Relaxed surfaces of NaRu2Ga2C (P4/mmm)

Miller indices refer to the conventional cell with roughly a = 4.0 Å, c = 5.7 Å. A slab's termination, or an adsorbate's site, needn't be the most stable one. Unless it was free, the lattice is the bulk crystal's, which may come from another functional.

A (001) slab (6 C, 12 Ga, 6 Na and 12 Ru atoms), relaxed in r2SCAN:
36
Lattice="4.0414 0 0 0 8.0827 0 0 0 31.7863" pbc="T T F"
Na 0 0 7.675
Ga 2.021 2.127 8.672
Ga 2.021 5.956 8.672
Ru 2.021 0 10.189
Ru 0 2.02 10.234
Ru 0 6.062 10.234
C 0 0 10.307
Ru 2.021 4.041 10.29
C 0 4.041 10.375
Ga 2.021 1.975 11.815
Ga 2.021 6.108 11.815
Na 0 0 13.082
Na 0 4.041 13.086
Ga 2.021 2.011 14.306
Ga 2.021 6.072 14.306
C 0 0 15.904
Ru 2.021 0 15.91
Ru 0 2.021 15.893
C 0 4.041 15.882
Ru 2.021 4.041 15.876
Ru 0 6.062 15.893
Ga 2.021 2.031 17.48
Ga 2.021 6.052 17.48
Na 0 0 18.701
Na 0 4.041 18.704
Ga 2.021 2.067 19.972
Ga 2.021 6.016 19.972
C 0 0 21.411
Ru 2.021 0 21.496
C 0 4.041 21.479
Ru 0 2.021 21.553
Ru 2.021 4.041 21.597
Ru 0 6.062 21.553
Ga 2.021 1.914 23.114
Ga 2.021 6.168 23.114
Na 0 4.041 24.111

A (111) slab (10 C, 20 Ga, 10 Na and 20 Ru atoms), relaxed in r2SCAN:
60
Lattice="6.951 0 0 2.2517 10.42 0 0 0 27.5727" pbc="T T F"
C 1.208 0.53 7.756
Ga 2.312 4.246 8.173
Ga 6.929 9.299 8.165
Na 2.402 7.348 8.302
Na 4.66 2.086 8.409
Ru 1.286 2.092 8.756
Ru 4.636 9.925 8.805
Ru 6.952 4.677 8.861
Ru 5.762 7.287 8.887
Ga 4.504 5.146 9.082
Ga 8.969 10.308 9.193
C 6.841 3.081 9.793
C 4.481 8.251 9.826
Ga 2.519 1.132 10.656
Ga 7.105 6.32 10.664
Ru 6.917 1.584 11.15
Na 2.287 4.171 11.266
Ru 5.672 4.217 11.278
Ru 4.513 6.725 11.273
Ru 3.355 9.424 11.25
Na 6.867 9.366 11.274
Ga 4.504 2.028 11.797
Ga 2.12 7.247 11.793
C 4.525 5.176 12.484
C 9.168 10.408 12.485
Ga 7.012 3.171 13.159
Ga 4.651 8.366 13.187
Ru 5.783 1.008 13.736
Na 2.264 1.02 13.785
Ru 4.552 3.62 13.786
Ru 3.322 6.233 13.837
Na 6.84 6.221 13.788
Ru 2.203 8.83 13.786
Ga 2.093 4.07 14.414
Ga 6.705 9.295 14.386
C 4.579 2.065 15.089
C 2.188 7.253 15.087
Ga 4.601 5.213 15.775
Ga 2.285 10.413 15.78
Ru 4.592 0.516 16.299
Ru 3.433 3.024 16.294
Na 6.818 3.07 16.306
Ru 8.001 8.237 16.322
Na 4.49 8.295 16.298
Ru 2.187 5.657 16.423
Ga 2 0.921 16.909
Ga 6.586 6.109 16.916
C 6.875 9.41 17.746
C 2.263 4.16 17.78
Ga 2.387 7.353 18.38
Ga 4.601 2.095 18.491
Ru 2.153 2.564 18.712
Ru 5.594 10.373 18.686
Ru 7.818 5.149 18.817
Ru 6.72 7.736 18.768
Na 4.444 5.155 19.164
Na 8.954 10.313 19.271
Ga 6.793 2.995 19.4
Ga 4.428 8.362 19.407
C 7.897 6.711 19.817

A (201) slab (12 C, 24 Ga, 12 Na and 24 Ru atoms), relaxed in r2SCAN:
72
Lattice="8.0827 0 0 0 12.0111 0 0 0 26.2372" pbc="T T F"
Na 0 0.348 7.341
Ga 1.962 8.197 7.39
Ga 6.121 8.197 7.39
C 0 2.932 8.314
Ru 1.933 2.853 8.443
Ru 6.149 2.853 8.443
C 4.041 3.004 8.422
Ru 4.041 8.647 8.502
Ru 0 8.847 8.613
Ga 2.107 10.272 8.752
Ga 5.976 10.272 8.752
Na 4.041 5.539 8.874
Na 0 5.56 8.96
Ga 2.08 0.641 9.557
Ga 6.003 0.641 9.557
Ru 4.041 2.108 10.089
C 4.041 7.91 10.229
Ru 0 1.954 10.302
C 0 7.99 10.282
Ru 2.068 7.994 10.356
Ru 6.015 7.994 10.356
Ga 1.974 3.539 10.782
Ga 6.109 3.539 10.782
Na 0 10.74 11.136
Na 4.041 10.682 11.168
Ga 2.017 5.855 11.678
Ga 6.066 5.855 11.678
C 0 1.318 12.09
Ru 2.14 1.296 12.082
C 4.041 1.331 12.124
Ru 5.943 1.296 12.082
Ru 0 7.326 12.166
Ru 4.041 7.249 12.361
Ga 2.025 8.787 12.702
Ga 6.058 8.787 12.702
Na 4.041 3.956 13.086
Na 0 3.976 13.151
Ga 2.017 11.156 13.535
Ga 6.066 11.156 13.535
Ru 0 0.683 13.876
Ru 4.041 0.605 14.071
C 0 6.601 14.113
C 4.041 6.614 14.147
Ru 1.901 6.636 14.155
Ru 6.181 6.636 14.155
Ga 2.025 2.077 14.559
Ga 6.058 2.077 14.559
Na 4.041 9.203 15.101
Na 0 9.261 15.069
Ga 2.068 4.393 15.455
Ga 6.015 4.393 15.455
Ru 4.041 5.977 15.936
Ru 1.973 11.949 15.881
Ru 6.109 11.949 15.881
C 0 0.022 16.008
C 4.041 11.953 15.955
Ru 0 5.824 16.148
Ga 1.961 7.291 16.68
Ga 6.122 7.291 16.68
Na 4.041 2.372 17.278
Na 0 2.393 17.363
Ga 1.935 9.67 17.485
Ga 6.148 9.67 17.485
Ru 4.041 11.096 17.624
Ru 0 11.296 17.735
C 0 4.928 17.815
Ru 2.108 5.079 17.794
Ru 5.975 5.079 17.794
C 4.041 5 17.923
Ga 2.08 11.746 18.847
Ga 6.003 11.746 18.847
Na 4.041 7.583 18.897

A (100) slab (4 C, 8 Ga, 4 Na and 8 Ru atoms), relaxed in r2SCAN with the first 12 atoms held:
24
Lattice="4.0414 0 0 0 5.6554 0 0 0 28.9647" pbc="T T F"
Na 0 0 11.451
C 0 2.828 11.451
Ru 2.021 2.828 11.451
Ga 2.021 1.25 13.472
Ru 0 2.828 13.472
Ga 2.021 4.406 13.472
Na 0 0 15.493
C 0 2.828 15.493
Ru 2.021 2.828 15.493
Ga 2.021 1.25 17.513
Ru 0 2.828 17.513
Ga 2.021 4.406 17.513
Na 0 0 7.189
C 0 2.828 7.376
Ru 2.021 2.828 7.508
Ga 2.021 1.245 9.392
Ga 2.021 4.41 9.392
Ru 0 2.828 9.451
C 0 2.828 19.528
Ru 2.021 2.828 19.547
Na 0 0 19.605
Ru 0 2.828 21.404
Ga 2.021 1.299 21.73
Ga 2.021 4.356 21.73

A (001) slab (3 C, 6 Ga, 3 Na and 6 Ru atoms), relaxed in r2SCAN with the first 8 atoms held:
18
Lattice="4.0414 0 0 0 4.0414 0 0 0 30.5366" pbc="T T F"
Ga 2.021 2.021 11.816
Na 0 0 13.065
Ga 2.021 2.021 14.315
C 0 0 15.893
Ru 2.021 0 15.893
Ru 0 2.021 15.893
Ga 2.021 2.021 17.471
Na 0 0 18.721
Na 0 0 7.635
Ga 2.021 2.021 8.635
Ru 2.021 0 10.23
Ru 0 2.021 10.23
C 0 0 10.315
Ga 2.021 2.021 19.973
C 0 0 21.48
Ru 2.021 0 21.554
Ru 0 2.021 21.554
Ga 2.021 2.021 23.069

A (312) slab (18 C, 36 Ga, 18 Na and 36 Ru atoms), relaxed in r2SCAN:
108
Lattice="9.8648 0 0 0.1381 16.0803 0 0 0 25.3012" pbc="T T F"
Na 9.699 0.311 7.404
Ga 3.883 13.955 7.624
Ga 3.997 5.364 7.774
Ga 9.121 5.163 8.017
Ga 9.101 13.304 7.969
Ru 6.635 1.169 8.144
Ru 6.809 9.041 8.098
Na 3.065 10.439 8.094
Ru 1.646 4.822 8.177
Ru 1.623 13.192 8.211
Na 3.293 2.15 8.504
C 5.01 8.922 8.517
C 8.194 10.283 8.536
C 8.09 2.076 8.68
Ga 7.536 6.866 8.895
Ga 7.519 15.017 8.923
Ga 2.285 7.054 9.052
Ru 9.643 2.993 9.204
Ru 4.971 7.097 9.167
Ru 9.647 11.178 9.188
Ga 2.458 15.319 9.164
Ru 5.082 15.181 9.366
Na 6.548 12.157 9.526
Na 6.527 4.081 9.643
C 1.747 12.047 9.626
C 1.665 3.921 9.754
Ga 0.939 8.994 10.05
Ga 0.869 0.94 10.284
Ru 3.412 5.025 10.326
Ru 3.456 13.106 10.285
Ga 5.659 1.191 10.432
Ru 8.289 8.945 10.366
Ru 8.2 0.883 10.476
Ga 5.776 9.233 10.483
C 4.959 6.034 10.894
Na 9.887 5.999 10.915
C 5.075 14.049 10.893
Na 9.928 14.075 10.896
Ru 6.671 6.965 11.428
Ru 1.736 11.044 11.351
Ga 4.287 10.984 11.374
Ga 4.217 2.899 11.493
Ru 1.653 3.021 11.502
Ga 9 11.137 11.548
Ga 8.927 3.077 11.579
Ru 6.78 15.021 11.581
C 8.344 7.979 11.991
Na 3.325 8.063 11.957
Na 3.443 16.069 12.038
C 8.392 16.01 12.151
Ga 7.532 4.85 12.617
Ru 0.118 8.996 12.581
Ga 2.523 13.17 12.612
Ru 0.02 0.99 12.72
Ru 5.001 4.993 12.651
Ga 2.471 5.136 12.684
Ga 7.618 12.896 12.689
Ru 5.071 13.033 12.651
C 1.749 10.056 13.15
Na 6.678 1.923 13.344
C 1.659 2.007 13.31
Na 6.698 9.997 13.263
Ga 1.076 6.91 13.722
Ru 3.361 11.046 13.72
Ru 8.35 6.965 13.799
Ga 5.786 7.087 13.808
Ga 1.141 14.93 13.753
Ru 3.332 3.021 13.873
Ga 5.854 15.082 13.927
Ru 8.405 15.023 13.951
Na 0.116 3.988 14.386
C 5.044 3.952 14.407
Na 0.213 11.991 14.405
C 5.066 12.017 14.408
Ga 4.227 0.753 14.818
Ru 1.803 9.104 14.825
Ru 1.714 1.042 14.935
Ga 4.344 8.795 14.869
Ru 6.591 4.961 14.975
Ga 9.134 9.046 15.018
Ru 6.685 12.96 15.017
Ga 9.064 0.992 15.251
C 8.338 6.065 15.547
Na 3.475 5.905 15.658
C 8.394 14.019 15.675
Na 3.593 13.91 15.775
Ru 5.059 10.885 15.935
Ru 5.032 2.889 16.134
Ru 0.36 6.993 16.097
Ga 7.683 10.747 16.137
Ru 0.494 14.888 16.113
Ga 7.718 2.932 16.249
Ga 2.466 3.12 16.406
Ga 2.622 11.05 16.378
C 1.913 7.91 16.622
C 4.993 1.064 16.785
Na 6.71 7.836 16.797
C 1.948 15.783 16.765
Ru 8.357 5.164 17.124
Ru 8.518 12.874 17.09
Ru 3.194 0.945 17.203
Ru 3.368 8.817 17.157
Na 7.076 15.628 17.207
Ga 0.882 4.824 17.284
Ga 1.04 12.762 17.332
Ga 6.006 4.622 17.528
Ga 6.258 12.112 17.677
Na 0.304 9.675 17.897

A (101) slab (10 C, 20 Ga, 10 Na and 20 Ru atoms), relaxed in r2SCAN:
60
Lattice="4.0414 0 0 0 13.902 0 0 0 31.2605" pbc="T T F"
Ru 2.021 2.459 7.596
C 0 2.595 7.63
Ga 2.021 7.963 7.949
Ga 2.021 0.04 8.041
Na 0 4.972 8.679
Na 0 11.634 8.911
Ru 0 1.108 8.987
Ru 0 8.092 9.239
Ga 2.021 9.444 9.938
Ga 2.021 2.5 9.99
C 0 6.84 10.64
Ru 2.021 0.003 10.68
C 0 0.08 10.725
Ru 2.021 6.871 10.765
Ga 2.021 11.467 11.384
Ga 2.021 4.469 11.462
Na 0 9.226 12.297
Ru 0 12.727 12.322
Na 0 2.304 12.377
Ru 0 5.673 12.432
Ga 2.021 0.104 13.236
Ga 2.021 7.019 13.233
Ru 2.021 11.527 13.946
C 0 4.552 14.036
C 0 11.548 13.955
Ru 2.021 4.56 14.057
Ga 2.021 2.1 14.736
Ga 2.021 9.063 14.67
Na 0 6.853 15.63
Ru 0 10.354 15.573
Na 0 13.804 15.63
Ru 0 3.352 15.687
Ga 2.021 11.606 16.524
Ga 2.021 4.643 16.591
Ru 2.021 9.146 17.203
C 0 9.154 17.224
C 0 2.158 17.306
Ru 2.021 2.179 17.315
Ga 2.021 6.687 18.028
Ga 2.021 13.602 18.024
Ru 0 8.033 18.828
Ru 0 0.979 18.939
Na 0 11.402 18.883
Na 0 4.48 18.964
Ga 2.021 9.237 19.798
Ga 2.021 2.239 19.877
Ru 2.021 6.835 20.496
C 0 13.626 20.536
C 0 6.866 20.62
Ru 2.021 13.703 20.58
Ga 2.021 4.262 21.322
Ga 2.021 11.206 21.271
Ru 0 5.614 22.021
Na 0 2.072 22.35
Ru 0 12.598 22.274
Na 0 8.734 22.581
Ga 2.021 13.666 23.22
Ga 2.021 5.743 23.312
C 0 11.111 23.63
Ru 2.021 11.247 23.664

A (111) slab (5 C, 10 Ga, 5 Na and 10 Ru atoms), relaxed in r2SCAN with the first 12 atoms held:
30
Lattice="5.7153 0 0 2.8577 6.3364 0 0 0 26.8611" pbc="T T F"
Ru 1.429 0.591 11.236
Ru 4.287 0.591 11.236
Na 2.858 3.759 11.236
Ga 5.715 4.874 11.799
C 2.858 6.283 12.511
Ga 2.858 1.355 13.223
Na 5.715 2.47 13.786
Ru 4.287 5.638 13.786
Ru 7.144 5.638 13.786
Ga 2.858 3.585 14.35
C 5.715 4.994 15.062
Ga 5.715 0.066 15.773
C 5.715 1.25 7.755
Ga 2.858 3.791 8.21
Na 5.715 5.073 8.291
Ru 1.414 1.912 8.793
Ru 4.302 1.912 8.793
Ga 2.858 6.039 9.254
C 2.858 1.062 9.827
Ga 5.715 2.727 10.65
Na 2.858 1.146 16.34
Ru 4.318 4.382 16.309
Ru 7.113 4.382 16.309
Ga 5.715 2.233 16.896
C 2.858 3.716 17.712
Ga 5.715 5.065 18.487
Ru 1.425 3.01 18.707
Ru 4.29 3.01 18.707
Na 2.858 6.1 19.122
Ga 2.858 1.146 19.443

A (103) slab (12 C, 24 Ga, 12 Na and 24 Ru atoms), relaxed in r2SCAN:
72
Lattice="8.0827 0 0 0 13.3782 0 0 0 25.0705" pbc="T T F"
Na 0 0.201 7.555
Ga 2.158 2.542 7.736
Ga 5.925 2.542 7.736
Ru 0 6.626 7.703
C 0 4.892 8.108
Ru 2.194 4.961 8.44
Ru 5.888 4.961 8.44
C 4.041 5.122 8.454
Ru 0 3.096 8.83
Ga 2.032 7.377 8.792
Ga 6.051 7.377 8.792
Na 0 9.768 9.192
Na 4.041 9.858 9.168
Ru 4.041 2.935 9.264
Ga 2.047 12.121 9.419
Ga 6.036 12.121 9.419
Ru 1.88 1.201 9.915
Ru 6.202 1.201 9.915
C 0 1.266 9.958
C 4.041 1.251 10.045
Ga 1.937 3.728 10.542
Ga 6.146 3.728 10.542
Na 0 6.101 10.814
Ru 4.041 12.873 10.76
Na 4.041 6.027 10.896
Ru 0 12.625 10.878
Ga 2.105 8.435 11.097
Ga 5.977 8.435 11.097
C 0 10.916 11.668
Ru 2.162 10.927 11.706
Ru 5.921 10.927 11.706
C 4.041 10.955 11.759
Ga 2.026 0.082 12.228
Ga 6.056 0.082 12.228
Ru 0 9.172 12.39
Na 0 2.358 12.545
Na 4.041 2.423 12.525
Ru 4.041 8.988 12.681
Ga 2.015 4.7 12.843
Ga 6.068 4.7 12.843
C 0 7.205 13.311
Ru 1.88 7.233 13.365
C 4.041 7.244 13.403
Ru 6.203 7.233 13.365
Ga 1.936 9.725 13.974
Ga 6.147 9.725 13.974
Ru 4.041 5.535 14.193
Na 0 12.133 14.175
Ru 0 5.286 14.31
Na 4.041 12.058 14.256
Ga 2.105 1.054 14.529
Ga 5.978 1.054 14.529
C 0 3.53 15.026
C 4.041 3.516 15.113
Ru 2.161 3.58 15.155
Ru 5.922 3.58 15.155
Ga 1.994 6.039 15.652
Ga 6.088 6.039 15.652
Ru 0 1.846 15.806
Na 0 8.302 15.903
Na 4.041 8.392 15.879
Ru 4.041 1.685 16.24
Ga 2.009 10.783 16.279
Ga 6.073 10.783 16.279
C 0 13.037 16.617
Ru 1.847 13.198 16.63
Ru 6.236 13.198 16.63
C 4.041 13.268 16.962
Ga 1.883 2.24 17.334
Ga 6.199 2.24 17.334
Ru 4.041 11.534 17.367
Na 4.041 4.58 17.515

A (301) slab (16 C, 32 Ga, 16 Na and 32 Ru atoms), relaxed in r2SCAN:
96
Lattice="4.0414 0 0 0 34.8819 0 0 0 25.3036" pbc="T T F"
Ga 2.021 13.614 7.183
Ga 2.021 30.986 7.192
Ru 2.021 3.061 7.509
C 0 3.183 7.48
Na 0 5.805 7.848
Na 0 23.354 7.954
Ga 2.021 15.883 8.21
Ru 0 14.316 8.261
Ru 0 31.647 8.299
Ga 2.021 33.234 8.279
Ga 2.021 0.856 8.696
C 0 8.336 8.74
C 0 25.831 8.685
Ga 2.021 18.354 8.807
Ru 2.021 25.776 8.813
Ru 2.021 8.303 8.864
Na 0 11.09 9.007
Na 0 28.518 8.99
Ru 0 2.284 9.253
Ru 0 19.769 9.465
Ga 2.021 21.282 9.535
Ga 2.021 3.901 9.754
C 0 13.729 10.035
Ru 2.021 13.778 10.135
C 0 31.104 10.093
Ga 2.021 23.728 10.22
Ru 2.021 31.175 10.17
Ga 2.021 6.319 10.34
Na 0 16.531 10.594
Na 0 33.992 10.572
Ru 0 7.848 10.743
Ru 0 25.254 10.683
Ga 2.021 9.39 11.071
Ga 2.021 26.796 11.052
C 0 1.847 11.23
Ru 2.021 1.781 11.213
Ru 2.021 19.237 11.258
C 0 19.293 11.296
Ga 2.021 11.8 11.662
Ga 2.021 29.203 11.727
Na 0 22.021 11.917
Na 0 4.621 12
Ru 0 13.277 12.096
Ru 0 30.689 12.164
Ga 2.021 14.81 12.384
Ga 2.021 32.25 12.388
C 0 24.716 12.607
Ru 2.021 24.704 12.609
C 0 7.357 12.696
Ru 2.021 7.369 12.694
Ga 2.021 17.263 12.92
Ga 2.021 34.704 12.916
Ru 0 1.384 13.14
Ru 0 18.796 13.208
Na 0 27.451 13.304
Na 0 10.052 13.386
Ga 2.021 2.869 13.577
Ga 2.021 20.272 13.641
C 0 12.779 14.008
Ru 2.021 12.836 14.046
C 0 30.225 14.074
Ru 2.021 30.291 14.091
Ga 2.021 22.682 14.233
Ga 2.021 5.276 14.252
Ru 0 6.819 14.621
Ru 0 24.224 14.561
Na 0 15.542 14.71
Na 0 32.963 14.732
Ga 2.021 25.753 14.964
Ru 2.021 0.898 15.134
Ga 2.021 8.345 15.084
C 0 0.968 15.211
Ru 2.021 18.295 15.169
C 0 18.344 15.268
Ga 2.021 28.171 15.55
Ga 2.021 10.791 15.769
Ru 0 12.304 15.838
Ru 0 29.789 16.051
Na 0 3.555 16.313
Na 0 20.982 16.296
Ru 2.021 23.769 16.439
Ru 2.021 6.296 16.49
Ga 2.021 13.719 16.497
C 0 6.241 16.619
C 0 23.737 16.563
Ga 2.021 31.216 16.607
Ru 0 0.426 17.004
Ru 0 17.757 17.043
Ga 2.021 33.721 17.024
Ga 2.021 16.189 17.094
Na 0 8.719 17.349
Na 0 26.267 17.455
C 0 28.889 17.823
Ru 2.021 29.011 17.795
Ga 2.021 1.087 18.111
Ga 2.021 18.458 18.121

A (113) slab (14 C, 28 Ga, 14 Na and 28 Ru atoms), relaxed in r2SCAN:
84
Lattice="10.6605 0 0 -3.0641 11.0123 0 0 0 25.8351" pbc="T T F"
C 0.278 0.072 7.162
Ga 7.682 5.137 7.636
Ga 5.915 10.516 7.591
Na 3.095 9.72 8.236
Na 4.669 4.255 8.265
Ru -0.001 1.483 8.391
Ru -0.774 4.275 8.402
Ru -1.583 7.011 8.428
Ru -2.222 9.839 8.411
Ga 0.022 8.84 8.621
Ga 1.497 3.429 8.659
C 9.155 2.619 8.871
C 7.648 8.076 8.884
Ga 6.041 1.645 9.194
Ga 4.571 7.189 9.214
Ru 7.563 3.515 9.646
Na 3.017 0.846 9.734
Na 1.53 6.354 9.745
Ru 6.148 9.051 9.734
Ru 8.331 0.721 9.819
Ru 6.773 6.187 9.845
Ga 0.108 0.056 10.411
Ga -1.419 5.536 10.378
C 6.062 4.627 10.58
C 4.546 10.158 10.569
Ga 2.875 3.768 10.8
Ga 1.344 9.274 10.789
Ru 3.753 8.523 11.233
Ru 5.926 0.259 11.288
Ru 5.244 2.987 11.258
Ru 4.383 5.777 11.308
Na -0.056 2.958 11.391
Na -1.589 8.443 11.388
Ga 7.647 2.129 11.815
Ga 6.131 7.626 11.845
C 4.49 1.249 12.124
C 2.953 6.76 12.119
Ga 1.357 0.368 12.493
Ga -0.188 5.865 12.479
Ru 2.962 2.309 12.933
Ru 2.202 5.062 12.918
Na 7.532 5.062 12.918
Ru 1.443 7.816 12.902
Ru 0.67 10.568 12.918
Na 6 10.568 12.918
Ga 3.047 9.757 13.342
Ga 4.592 4.259 13.357
C 1.451 3.364 13.717
C -0.085 8.875 13.711
Ga 8.934 2.499 13.99
Ga 7.418 7.995 14.02
Na 5.994 1.682 14.447
Na 4.46 7.166 14.444
Ru 0.021 4.347 14.528
Ru -1.521 9.865 14.547
Ru 0.652 1.601 14.602
Ru -0.84 7.137 14.577
Ga 3.06 0.851 15.046
Ga 1.529 6.356 15.035
C 9.003 5.497 15.255
C 7.455 10.979 15.266
Ga 4.297 10.068 15.424
Ga 5.823 4.588 15.457
Ru 8.292 3.937 15.99
Ru 6.734 9.404 16.016
Ru 8.917 1.073 16.101
Na 2.874 3.77 16.09
Na 1.387 9.279 16.101
Ru 7.502 6.609 16.189
Ga -0.166 2.935 16.621
Ga -1.637 8.479 16.641
C 7.417 2.048 16.951
C 5.91 7.505 16.964
Ga 4.382 1.284 17.214
Ga 2.908 6.695 17.176
Ru 6.627 0.285 17.424
Ru 5.987 3.113 17.407
Ru 5.178 5.849 17.433
Ru 4.406 8.641 17.444
Na 1.309 0.404 17.599
Na -0.264 5.869 17.57
Ga 7.383 4.987 18.199
Ga 6.085 10.621 18.244
C 4.126 10.052 18.673

A (201) slab (6 C, 12 Ga, 6 Na and 12 Ru atoms), relaxed in r2SCAN with the first 14 atoms held:
36
Lattice="4.0414 0 0 0 12.0111 0 0 0 25.8167" pbc="T T F"
Ga 2.021 3.469 10.795
Na 0 10.651 11.216
Ga 2.021 5.823 11.636
C 0 1.303 12.167
Ru 2.021 1.303 12.167
Ru 0 7.309 12.167
Ga 2.021 8.795 12.698
Na 0 3.966 13.119
Ga 2.021 11.148 13.539
Ru 0 0.623 14.07
C 0 6.629 14.07
Ru 2.021 6.629 14.07
Ga 2.021 2.109 14.601
Na 0 9.292 15.021
Ga 2.021 8.282 7.299
Na 0 0.281 7.406
C 0 2.77 8.35
Ru 2.021 2.693 8.466
Ru 0 8.745 8.503
Ga 2.021 10.247 8.835
Na 0 5.426 8.898
Ga 2.021 0.557 9.698
C 0 7.898 10.186
Ru 0 1.991 10.295
Ru 2.021 7.983 10.303
Ga 2.021 4.423 15.417
Ru 2.021 11.938 15.92
Ru 0 5.98 15.995
C 0 12.008 16.018
Ga 2.021 7.353 16.674
Na 0 2.399 17.347
Ga 2.021 9.732 17.455
C 0 4.994 17.733
Ru 2.021 5.105 17.71
Ru 0 11.278 17.749
Ga 2.021 11.78 18.936
